Relaxed point defects in CH4N2S (Pnma)

Each is one defect in a periodic cell, named by the atoms that it adds and removes. Nearby atoms may have rearranged, and its site needn't be the most stable one. Unless it was free, the lattice is the bulk crystal's, which may come from another functional.

Cl in place of one S atom (C16ClH64N32S15, atomic moments summing to 0.7 μB), relaxed in r2SCAN+rVV10:
128
Lattice="7.338 -8.4178 0 7.338 8.4178 0 7.338 0 10.7305" pbc="T T T"
S 7.534 -2.115 0.721
S 7.531 6.339 0.717
N 4.532 0.928 0.755
N 4.551 3.259 0.758
N 11.955 0.952 0.933
N 11.95 3.243 0.932
C 8.138 -6.309 1.142
C 8.007 2.113 1.081
H 11.564 -4.293 1.2
H 4.2 0.067 1.201
C 4.169 2.096 1.202
H 7.985 0.071 1.3
H 7.987 4.155 1.299
H 8.08 -4.275 1.367
H 11.691 0.061 1.356
H 15.41 0.078 1.369
H 11.684 4.133 1.356
C 11.724 2.097 1.576
N 8.194 0.97 1.739
N 8.198 3.257 1.739
N 8.327 -7.452 1.804
N 8.334 -5.164 1.801
S 11.19 -2.162 1.941
S 3.842 -2.066 1.942
H 8.435 0.99 2.727
H 8.432 3.237 2.728
H 8.491 -7.426 2.808
H 8.495 -5.19 2.805
H 13.163 -3.268 3.144
H 5.828 -3.187 3.122
H 13.178 -1.018 3.115
H 5.821 -0.936 3.14
S 11.166 2.097 3.188
C 10.344 -2.15 3.424
C 10.34 6.342 3.429
Cl 11.24 -6.324 3.595
H 10.3 -0.111 3.603
H 10.302 4.304 3.612
H 10.405 -4.182 3.738
H 3.059 -0.045 3.74
N 13.656 -3.281 4.036
N 6.302 -3.215 4.023
N 9.967 -0.997 3.985
N 13.646 -0.988 4.019
N 6.313 -0.923 4.031
N 9.968 5.189 3.995
N 10.03 -3.288 4.051
N 10.024 7.478 4.055
H 14.02 -4.164 4.397
H 6.636 -4.11 4.388
H 13.979 -0.093 4.385
H 6.68 -0.04 4.391
C 6.66 -2.074 4.616
C 14 -2.128 4.617
S 7.611 2.108 4.844
S 14.8 2.11 4.802
H 9.495 -1.007 4.888
H 9.507 5.199 4.903
H 9.574 -3.242 4.961
H 16.906 -0.983 4.965
H 12.018 0.967 5.177
H 12.017 3.228 5.176
H 12.289 -5.215 5.5
H 4.948 0.996 5.502
S 7.523 -2.087 6.09
S 14.858 -2.116 6.095
N 11.847 0.954 6.179
N 11.84 3.242 6.176
C 15.413 2.109 6.393
N 12.073 -7.462 6.496
N 12.072 -5.175 6.492
C 8.128 2.108 6.473
H 11.663 0.063 6.64
H 15.393 0.071 6.627
H 11.659 4.134 6.638
H 15.394 4.148 6.626
H 15.428 -4.273 6.696
H 8.093 0.072 6.695
C 11.699 2.099 6.848
H 11.741 -4.287 6.876
H 19.079 0.067 6.878
N 15.665 0.967 7.035
N 15.667 3.252 7.033
C 11.802 -6.317 7.124
N 8.338 0.965 7.126
N 8.339 3.252 7.123
S 11.205 -2.108 7.304
S 11.205 6.306 7.303
H 15.995 0.991 7.994
H 15.99 3.228 7.996
H 8.607 0.981 8.105
H 8.604 3.237 8.104
H 13.289 -1.039 8.409
H 13.284 5.261 8.406
H 13.297 7.51 8.443
H 13.281 -3.287 8.456
S 11.365 2.1 8.518
S 18.5 2.1 8.708
C 17.712 -2.155 8.792
C 10.371 -2.063 8.792
H 10.445 -0.026 9.009
H 10.452 4.227 9.011
H 10.353 -4.092 9.076
H 17.692 -0.126 9.073
N 13.748 -1.003 9.318
N 13.747 5.226 9.313
N 13.702 -3.294 9.382
N 17.39 -3.317 9.367
N 10.004 -3.192 9.408
N 17.345 -1.025 9.407
N 10.046 -0.9 9.365
N 13.709 7.518 9.373
H 14.138 -0.117 9.643
H 14.132 4.339 9.641
H 14.06 -4.173 9.762
H 6.73 -0.021 9.753
C 14.062 -2.139 9.95
C 14.063 6.361 9.943
S 15.028 -6.307 10.226
S 14.872 2.111 10.166
H 16.941 -3.316 10.28
H 16.88 -1.075 10.312
H 9.589 -0.899 10.274
H 16.879 5.277 10.315
H 12.172 -5.194 10.67
H 12.524 0.853 10.704
H 19.512 0.972 10.67
H 12.561 3.323 10.721

Cl in place of one S atom (C16ClH64N32S15, charge -1), relaxed in r2SCAN+rVV10:
128
Lattice="7.338 -8.4178 0 7.338 8.4178 0 7.338 0 10.7305" pbc="T T T"
H 2.792 -1.081 0.179
H 10.033 5.098 0.195
H 11.983 -3.422 0.481
N 4.858 4.004 0.48
S 7.328 6.495 0.547
S 6.958 -2.019 0.632
H 12.758 1.076 0.633
H 5.244 -5.136 0.7
H 5.177 1.545 0.669
C 8 2.149 0.748
C 8.131 -6.153 0.941
H 7.913 0.121 1.027
H 7.996 4.194 0.978
H 0.999 0.245 1.073
H 7.926 -4.143 1.239
N 8.257 1.01 1.391
N 8.298 3.3 1.367
N 8.619 -7.275 1.467
N 12.244 0.969 1.508
N 4.724 1.988 1.469
C 4.454 3.291 1.525
N 8.366 -5.002 1.572
N 12.036 3.249 1.559
S 10.721 -1.795 1.712
H 11.816 0.057 1.729
H 11.555 4.095 1.873
C 11.731 2.055 2.085
H 4.399 1.424 2.249
H 9.145 -7.243 2.348
H 8.716 1.03 2.3
H 8.592 3.274 2.34
S 10.735 6.231 2.264
H 8.876 -4.975 2.45
H 13.442 -3.2 2.553
H 13.621 -0.939 2.582
H 10.948 -4.337 2.777
H 5.673 -3.209 2.938
H 5.437 -0.986 3.103
C 10.484 -2.371 3.305
N 10.434 -3.68 3.531
N 13.686 -3.229 3.54
S 10.761 1.92 3.483
N 13.735 -0.947 3.592
N 6.21 -3.239 3.799
C 10.059 6.088 3.831
N 6.052 -0.961 3.915
H 10.211 4.029 3.969
H 6.475 4.279 3.986
Cl 10.563 -6.79 4.108
H 10.345 -0.492 4.064
H 13.934 -0.064 4.064
H 6.552 -4.134 4.152
C 13.84 -2.106 4.238
H 9.984 8.116 4.211
N 10.349 -1.482 4.3
H 6.369 -0.06 4.275
C 6.506 -2.104 4.43
N 9.866 4.894 4.398
H 10.38 -4.009 4.491
N 9.709 7.169 4.512
S 7.084 2.13 4.609
S 14.368 2.094 4.722
H 9.963 -1.768 5.194
H 9.606 4.852 5.379
H 16.742 -1.362 5.474
H 4.857 0.893 5.812
H 12.407 0.855 5.844
H 12.429 -5.317 5.871
S 14.154 -2.151 5.921
S 7.444 -2.127 5.857
H 12.583 3.079 5.941
C 7.924 2.138 6.094
H 8.16 0.107 6.212
C 15.289 2.04 6.157
H 8.263 -4.359 6.281
H 15.048 -4.274 6.437
H 15.085 0.023 6.442
N 8.382 1.008 6.635
N 11.926 0.824 6.741
N 15.796 3.149 6.698
N 12.073 -7.566 6.824
N 12.012 -5.275 6.8
N 15.519 0.881 6.782
N 12.031 3.113 6.8
N 8.16 3.282 6.752
H 11.505 -0.055 7.049
H 11.602 -4.396 7.123
H 19.014 -0.02 7.182
H 11.717 4.011 7.172
C 11.603 1.974 7.345
C 11.706 -6.42 7.418
S 10.88 6.184 7.446
H 8.927 1.039 7.499
H 16.363 3.093 7.541
S 10.668 -2.245 7.554
H 16.004 0.874 7.675
H 8.574 3.251 7.681
H 6.467 -0.83 7.97
H 13.957 5.348 7.952
H 13.266 -3.214 8.137
H 13.318 -0.957 8.071
S 10.689 1.986 8.785
C 17.399 -2.202 8.938
S 18.241 1.994 8.919
N 13.596 -0.923 9.047
N 14.126 5.324 8.956
N 13.972 7.606 8.972
N 13.586 -3.208 9.1
C 10.361 -2.225 9.234
H 17.476 -0.166 9.194
H 10.081 4.198 9.239
H 10.449 -0.184 9.434
H 6.805 0.086 9.425
H 14.418 4.442 9.376
H 10.353 -4.259 9.478
H 13.85 -4.086 9.548
N 17.058 -1.044 9.512
H 13.827 -0.019 9.462
N 17.033 -3.329 9.557
C 14.232 6.474 9.63
C 13.799 -2.05 9.731
N 10.171 -3.355 9.918
N 10.302 -1.078 9.907
S 14.691 2.134 9.901
S 14.579 -6.174 10.207
H 16.63 -1.061 10.434
H 12.662 3.593 10.402
H 16.753 -3.271 10.533

O in place of one N atom (C16H64N31OS16, atomic moments summing to 0.6 μB), relaxed in r2SCAN+rVV10:
128
Lattice="7.3376 -8.4169 0 7.3376 8.4169 0 7.3376 0 10.7309" pbc="T T T"
H 9.683 -3.312 0.005
H 9.871 5.144 0.046
H 2.561 -1.006 0.056
H 5.083 -5.303 0.306
H 12.354 0.832 0.252
H 5.232 0.919 0.414
S 7.05 -1.992 0.524
H 5.247 3.177 0.462
C 8.072 -6.099 0.712
S 6.893 6.312 0.729
C 8.028 2.154 0.789
H 8.002 0.12 0.978
H 7.812 7.266 0.975
H 7.785 -4.118 1.122
H 8.02 4.18 1.086
O 8.583 -7.231 1.196
N 11.995 0.826 1.204
N 12.003 3.121 1.234
N 4.711 0.885 1.289
N 4.681 3.179 1.313
N 8.375 0.995 1.352
N 8.384 3.284 1.409
N 8.184 -5.003 1.455
H 11.626 -0.055 1.565
H 4.365 -0.012 1.637
H 11.665 4.003 1.62
H 11.613 -4.364 1.656
C 11.68 1.968 1.826
C 4.316 2.022 1.864
H 9.135 -7.059 2.021
S 3.459 -2.206 2.094
S 10.717 -2.216 2.136
H 8.872 0.993 2.241
H 8.817 3.236 2.327
H 8.578 -5.054 2.392
H 6.09 -3.109 2.596
H 6.236 -0.869 2.565
H 13.199 -0.874 2.906
H 12.957 -3.088 3.019
S 10.69 -6.425 3.284
S 10.918 1.957 3.356
N 6.415 -3.132 3.557
N 6.394 -0.848 3.568
C 10.151 -2.216 3.752
C 10.397 6.193 3.755
N 13.459 -3.126 3.902
N 13.558 -0.842 3.856
H 10.16 -4.249 3.973
H 6.591 -4.027 4.014
H 3.071 -0.191 3.977
H 10.228 -0.185 3.969
H 6.614 0.046 4.008
H 10.451 4.153 3.963
C 6.574 -1.992 4.235
H 13.957 0.039 4.187
H 13.792 -4.025 4.253
N 9.906 -3.357 4.397
N 9.94 -1.068 4.393
N 10.217 5.042 4.406
N 10.259 7.327 4.435
C 13.85 -1.989 4.48
S 7.108 2.208 4.626
S 14.573 2.225 4.614
H 9.634 -3.343 5.377
H 9.631 -1.08 5.361
H 17.367 -1.113 5.423
H 10.056 5.053 5.41
H 12.362 0.876 5.668
H 12.465 -5.222 5.841
H 12.603 3.125 5.759
S 6.956 -2.02 5.892
H 5.201 0.943 5.867
S 14.661 -2.005 5.977
C 8.006 2.153 6.081
C 15.329 2.251 6.149
H 7.926 0.115 6.299
H 15.467 0.215 6.325
H 8.089 4.185 6.335
H 15.11 4.268 6.465
N 11.983 0.864 6.611
N 8.346 0.986 6.635
N 12.051 3.155 6.617
N 11.963 -5.203 6.726
N 15.728 1.117 6.727
N 8.408 3.277 6.678
N 12.039 -7.493 6.753
N 15.552 3.402 6.79
H 11.589 -0.009 6.972
H 11.8 4.053 7.03
H 11.577 -4.322 7.072
H 19.118 0.025 7.16
C 11.686 2.021 7.214
C 11.661 -6.354 7.336
S 10.681 -2.137 7.47
H 8.857 0.98 7.517
S 10.861 6.206 7.53
H 16.202 1.149 7.629
H 8.928 3.224 7.551
H 15.887 3.379 7.749
H 13.49 -3.096 7.968
H 13.536 -0.853 7.962
H 6.326 -0.797 8.114
H 12.965 5.334 8.509
S 10.865 2.038 8.713
S 18.162 2.057 8.823
N 13.891 5.324 8.946
N 13.684 -3.123 8.966
N 13.707 -0.834 8.964
C 17.569 -2.197 9.115
C 10.249 -2.14 9.122
N 13.703 7.644 9.131
H 10.273 -4.179 9.337
H 17.618 -0.159 9.332
H 10.322 -0.106 9.347
H 13.961 -4.01 9.391
H 13.985 0.051 9.393
H 10.253 4.187 9.35
H 14.138 4.434 9.372
H 6.842 0.071 9.454
C 13.901 -1.981 9.615
C 14.231 6.462 9.647
N 17.32 -1.047 9.74
N 10.041 -3.286 9.775
N 17.318 -3.337 9.765
N 10.099 -0.998 9.792
S 14.667 -6.117 9.938
S 14.514 2.192 10.042
H 16.99 -1.06 10.7

O in place of one N atom (C16H64N31OS16, charge -1), loosely relaxed in r2SCAN+rVV10:
128
Lattice="7.3376 -8.4169 0 7.3376 8.4169 0 7.3376 0 10.7309" pbc="T T T"
H 4.832 3.025 0
H 4.705 0.786 0.184
H 5.518 -5.327 0.442
H 12.847 0.865 0.398
C 8.407 -6.399 0.495
S 7.341 -2.082 0.677
S 7.299 6.355 0.687
C 8.093 2.139 0.877
H 8.13 -4.392 0.998
N 4.681 3.132 1.001
H 8.027 0.106 1.145
H 8.046 4.18 1.11
N 8.594 -5.29 1.191
N 4.569 0.846 1.19
N 12.307 0.822 1.259
N 12.342 3.112 1.326
H 11.8 -4.36 1.371
N 8.336 0.999 1.531
N 8.378 3.289 1.492
H 8.693 -7.628 1.626
H 11.926 -0.072 1.573
H 4.148 0.033 1.639
H 11.914 3.99 1.642
C 4.424 2.058 1.752
C 11.96 1.955 1.87
H 9.184 -5.335 2.022
S 3.613 -2.387 1.964
S 10.999 -2.196 1.954
H 8.687 1.029 2.484
H 8.708 3.277 2.454
O 16.039 0.329 2.55
H 5.999 -3.056 2.842
H 6.016 -0.811 2.846
H 13.502 -0.885 2.914
H 13.234 -3.117 3.014
H 15.781 1.034 3.174
S 11.081 1.93 3.335
S 11.298 -6.194 3.378
C 10.239 -2.178 3.483
H 9.834 7.978 3.544
C 10.411 6.057 3.587
H 10.285 -0.145 3.714
H 10.302 -4.202 3.761
N 6.367 -3.083 3.79
N 6.349 -0.796 3.806
N 13.671 -3.139 3.934
N 13.615 -0.851 3.925
H 10.567 4.031 3.914
N 9.925 -3.315 4.11
N 9.911 -1.027 4.074
H 6.684 -3.972 4.18
H 6.651 0.096 4.203
N 10.145 7.221 4.181
H 14.031 -4.027 4.288
H 14.001 0.021 4.285
N 10.268 4.932 4.294
C 6.626 -1.944 4.429
C 13.945 -1.988 4.552
S 7.546 2.238 4.629
S 14.665 2.31 4.725
H 9.541 -3.277 5.05
H 9.485 -1.044 4.998
H 17.02 -1.239 5.088
H 9.968 4.984 5.263
H 4.779 0.988 5.413
H 12.317 -5.187 5.485
H 12.241 0.956 5.525
H 12.429 3.189 5.606
S 7.272 -1.959 6.013
S 14.646 -1.964 6.107
C 8.05 2.231 6.255
C 15.398 2.281 6.266
N 11.959 -7.46 6.419
N 11.991 -5.17 6.449
H 15.316 -4.154 6.516
H 7.928 0.206 6.498
H 15.432 0.238 6.457
N 11.981 0.925 6.508
N 12.002 3.212 6.529
H 15.314 4.306 6.557
H 11.679 -4.283 6.846
H 18.983 0.072 6.817
N 15.738 1.131 6.848
H 11.628 0.041 6.881
N 8.245 1.085 6.912
N 8.288 3.373 6.914
N 15.669 3.417 6.917
H 11.7 4.105 6.921
C 11.723 -6.32 7.078
C 11.711 2.066 7.15
S 11.007 6.294 7.35
S 10.941 -2.11 7.357
H 16.179 1.145 7.765
H 8.343 1.126 7.927
H 8.399 3.327 7.926
H 15.999 3.379 7.878
H 13.222 7.385 8.292
H 13.095 -3.115 8.359
H 13.208 -0.89 8.361
H 13.196 5.16 8.351
S 11.04 2.061 8.716
S 18.474 2.093 8.679
C 10.183 -2.108 8.891
C 17.595 -2.126 8.883
H 10.083 -0.074 9.073
H 10.24 4.253 9.103
H 10.356 -4.125 9.191
H 17.688 -0.097 9.156
N 13.63 7.436 9.222
N 13.558 -3.171 9.264
N 13.575 -0.882 9.309
N 13.573 5.148 9.295
N 9.934 -3.258 9.528
N 17.25 -3.271 9.476
N 9.8 -0.97 9.47
N 17.314 -0.981 9.508
H 6.657 -0.082 9.549
H 13.897 -4.084 9.591
H 13.958 -0.005 9.672
H 13.916 4.265 9.677
S 14.671 -6.262 9.887
C 13.894 -2.044 9.891
C 13.906 6.305 9.884
S 14.811 2.115 10.019
H 16.855 -3.248 10.414
H 9.294 -0.982 10.358
H 16.906 -1.009 10.439
H 16.929 5.191 10.486

O in place of one N atom (C16H64N31OS16, charge +1), loosely relaxed in HSE06:
128
Lattice="7.3376 -8.4169 0 7.3376 8.4169 0 7.3376 0 10.7309" pbc="T T T"
H 2.753 -1.063 0.064
H 10.077 5.123 0.057
H 12.02 0.901 0.155
H 4.985 -5.313 0.311
H 5.215 0.876 0.444
H 5.212 3.105 0.481
S 7.159 -1.943 0.586
S 7.142 6.536 0.641
C 7.93 -6.122 0.694
H 7.653 7.783 0.683
C 7.985 2.244 0.912
H 7.719 -4.134 1.097
H 7.9 0.209 1.088
N 11.795 0.842 1.14
O 8.424 -7.248 1.182
N 11.901 3.108 1.233
H 8.172 4.256 1.159
N 4.668 0.843 1.297
N 4.6 3.115 1.295
N 8.086 -5.034 1.419
H 11.438 -0.042 1.497
N 8.242 1.081 1.486
H 11.548 -4.421 1.626
H 4.342 -0.056 1.644
N 8.356 3.349 1.552
H 11.65 3.997 1.657
C 4.229 1.969 1.84
C 11.566 1.967 1.817
H 9.016 -7.09 1.98
S 3.582 -2.239 2.087
S 10.871 -2.246 2.066
H 8.537 -5.084 2.327
H 8.747 1.061 2.366
H 8.77 3.287 2.474
H 6.083 -0.903 2.799
H 5.928 -3.123 2.855
H 13.007 -0.902 3.001
H 12.924 -3.133 3.053
S 10.56 -6.478 3.221
S 10.919 1.937 3.387
C 10.264 -2.246 3.667
C 10.361 6.165 3.704
N 6.368 -3.153 3.767
N 6.373 -0.879 3.767
N 13.563 -0.883 3.846
H 10.239 -4.281 3.879
N 13.521 -3.156 3.874
H 2.931 -0.224 3.888
H 10.301 -0.215 3.891
H 10.462 4.133 3.943
H 6.595 -4.055 4.181
H 6.637 0.018 4.17
H 13.881 0.015 4.206
H 13.808 -4.053 4.26
N 10.024 -3.383 4.304
N 10.04 -1.109 4.303
N 10.174 5.022 4.349
N 10.118 7.296 4.341
C 6.621 -2.017 4.4
C 13.867 -2.02 4.463
S 14.485 2.187 4.644
S 7.113 2.199 4.681
H 9.655 -1.128 5.24
H 9.722 -3.368 5.27
H 17.103 -1.144 5.289
H 9.92 5.038 5.329
H 12.421 0.869 5.761
H 5.203 0.96 5.836
H 12.576 3.094 5.817
H 12.559 -5.229 5.89
S 7.243 -2.029 5.989
S 14.676 -2.023 5.964
C 8.014 2.184 6.131
C 15.337 2.182 6.119
H 8.071 0.151 6.314
H 15.409 0.154 6.311
H 15.361 -4.204 6.379
H 15.3 4.206 6.399
N 12.045 -7.499 6.719
N 12.011 -5.22 6.745
N 11.99 0.852 6.677
N 8.399 1.042 6.68
N 15.72 1.047 6.688
N 12.041 3.127 6.681
N 8.371 3.318 6.72
N 15.661 3.314 6.733
H 11.611 -0.028 7.026
H 11.733 4.024 7.05
H 11.645 -4.338 7.1
H 19.045 0.019 7.057
C 11.67 -6.371 7.31
C 11.671 1.999 7.273
S 10.738 -2.176 7.467
H 8.977 1.058 7.517
S 11.011 6.221 7.482
H 16.254 1.069 7.551
H 8.881 3.283 7.595
H 16.149 3.285 7.621
H 13.507 -3.001 8.041
H 6.402 -0.833 8.016
H 13.608 -0.772 8.05
H 13.354 5.341 8.232
S 10.827 2.015 8.75
S 18.113 2.02 8.766
N 13.755 -3.038 9.022
C 17.63 -2.201 9.02
N 13.822 -0.767 9.039
N 13.932 7.642 9.013
C 10.349 -2.174 9.121
H 17.545 -0.169 9.212
N 13.774 5.358 9.158
H 10.365 -4.211 9.338
H 10.329 4.182 9.269
H 13.96 -3.94 9.441
H 10.42 -0.145 9.35
H 6.797 0.145 9.418
H 14.076 0.118 9.468
N 17.322 -1.068 9.631
H 14.022 4.47 9.606
N 17.372 -3.339 9.653
C 13.994 -1.914 9.682
C 14.037 6.53 9.697
N 10.159 -3.316 9.778
N 10.203 -1.039 9.789
S 14.477 -6.145 9.949
S 14.542 2.327 10.132
H 16.809 -1.095 10.505
H 16.999 -3.312 10.594

O in place of one N atom (C16H64N31OS16, charge -1), loosely relaxed in HSE06:
128
Lattice="7.3376 -8.4169 0 7.3376 8.4169 0 7.3376 0 10.7309" pbc="T T T"
H 4.846 3.007 0.025
H 4.73 0.77 0.194
H 12.849 0.841 0.437
C 8.405 -6.312 0.488
H 5.521 -5.366 0.46
S 7.408 -2.026 0.664
S 7.376 6.366 0.659
C 8.087 2.174 0.864
H 8.104 -4.314 0.993
N 4.655 3.104 1.015
H 8.047 0.146 1.117
H 8.052 4.207 1.104
N 8.586 -5.201 1.168
N 4.565 0.828 1.191
N 12.288 0.803 1.279
N 12.303 3.077 1.314
H 11.786 -4.391 1.391
N 8.346 1.04 1.501
N 8.371 3.314 1.481
H 8.676 -7.576 1.617
H 11.927 -0.093 1.601
H 4.173 0.003 1.635
H 11.91 3.961 1.64
C 4.402 2.029 1.748
C 11.931 1.934 1.873
H 9.207 -5.228 1.971
S 3.684 -2.389 1.988
S 11.084 -2.224 1.969
H 8.763 1.066 2.423
H 8.735 3.295 2.426
O 15.937 0.366 2.513
H 5.976 -3.054 2.889
H 13.563 -0.874 2.92
H 5.992 -0.822 2.906
H 13.322 -3.11 2.985
H 15.754 1.079 3.143
S 11.035 1.919 3.317
S 11.244 -6.239 3.355
C 10.303 -2.203 3.477
H 9.678 7.915 3.466
C 10.413 6.044 3.58
H 10.308 -0.173 3.689
H 10.349 -4.223 3.758
N 6.436 -3.084 3.793
N 13.772 -3.135 3.893
N 13.664 -0.865 3.928
N 6.346 -0.81 3.854
H 10.677 4.041 3.935
N 9.996 -3.331 4.106
N 9.964 -1.059 4.056
N 9.992 7.177 4.119
H 6.727 -3.977 4.183
H 6.644 0.082 4.245
H 13.994 0.013 4.318
H 6.758 4.389 4.259
N 10.371 4.936 4.313
C 6.672 -1.955 4.442
C 13.993 -1.998 4.541
S 7.523 2.224 4.632
S 14.609 2.29 4.755
H 9.484 -1.072 4.95
H 9.564 -3.291 5.02
H 16.837 -1.301 5.005
H 10.009 4.971 5.256
H 4.666 0.972 5.374
H 12.271 -5.217 5.46
H 12.182 0.961 5.533
H 12.465 3.171 5.664
S 7.379 -1.973 6.003
S 14.657 -1.986 6.107
C 7.988 2.226 6.268
C 15.342 2.261 6.296
N 11.846 -7.472 6.377
N 11.936 -5.2 6.417
H 15.263 -4.164 6.521
H 7.9 0.205 6.513
H 15.354 0.226 6.497
N 11.899 0.926 6.505
N 11.982 3.196 6.555
H 15.322 4.286 6.556
H 11.682 -4.308 6.834
H 18.901 0.058 6.786
H 11.575 0.036 6.88
N 8.16 1.093 6.936
N 15.648 1.118 6.89
N 8.207 3.363 6.927
N 15.634 3.391 6.931
C 11.657 -6.337 7.044
H 11.716 4.092 6.955
C 11.664 2.057 7.16
S 11.012 -2.127 7.387
S 11.079 6.285 7.359
H 16.109 1.13 7.792
H 15.648 -5.097 7.935
H 8.264 1.136 7.946
H 15.991 3.357 7.878
H 13.245 7.432 8.318
H 13.047 -3.072 8.432
H 13.175 -0.864 8.406
H 13.189 5.216 8.365
S 18.44 2.076 8.65
S 10.988 2.052 8.723
C 10.246 -2.126 8.902
C 17.651 -2.125 8.876
H 10.13 -0.097 9.082
H 17.73 -0.098 9.14
H 10.253 4.259 9.092
H 10.387 -4.145 9.184
N 13.687 7.467 9.229
N 13.564 -3.123 9.304
N 13.606 -0.849 9.322
N 13.628 5.193 9.276
N 10.001 -3.27 9.534
N 17.299 -3.259 9.47
N 9.869 -0.995 9.482
N 17.378 -0.985 9.498
H 13.877 -4.037 9.64
H 6.689 -0.052 9.573
H 13.977 0.034 9.672
H 13.939 4.302 9.657
S 14.63 -6.21 9.913
C 13.924 -1.999 9.908
C 13.963 6.335 9.871
S 14.767 2.161 10.032
H 16.873 -3.232 10.388
H 9.348 -1.014 10.356
H 16.928 -1.007 10.406
H 16.958 5.171 10.473
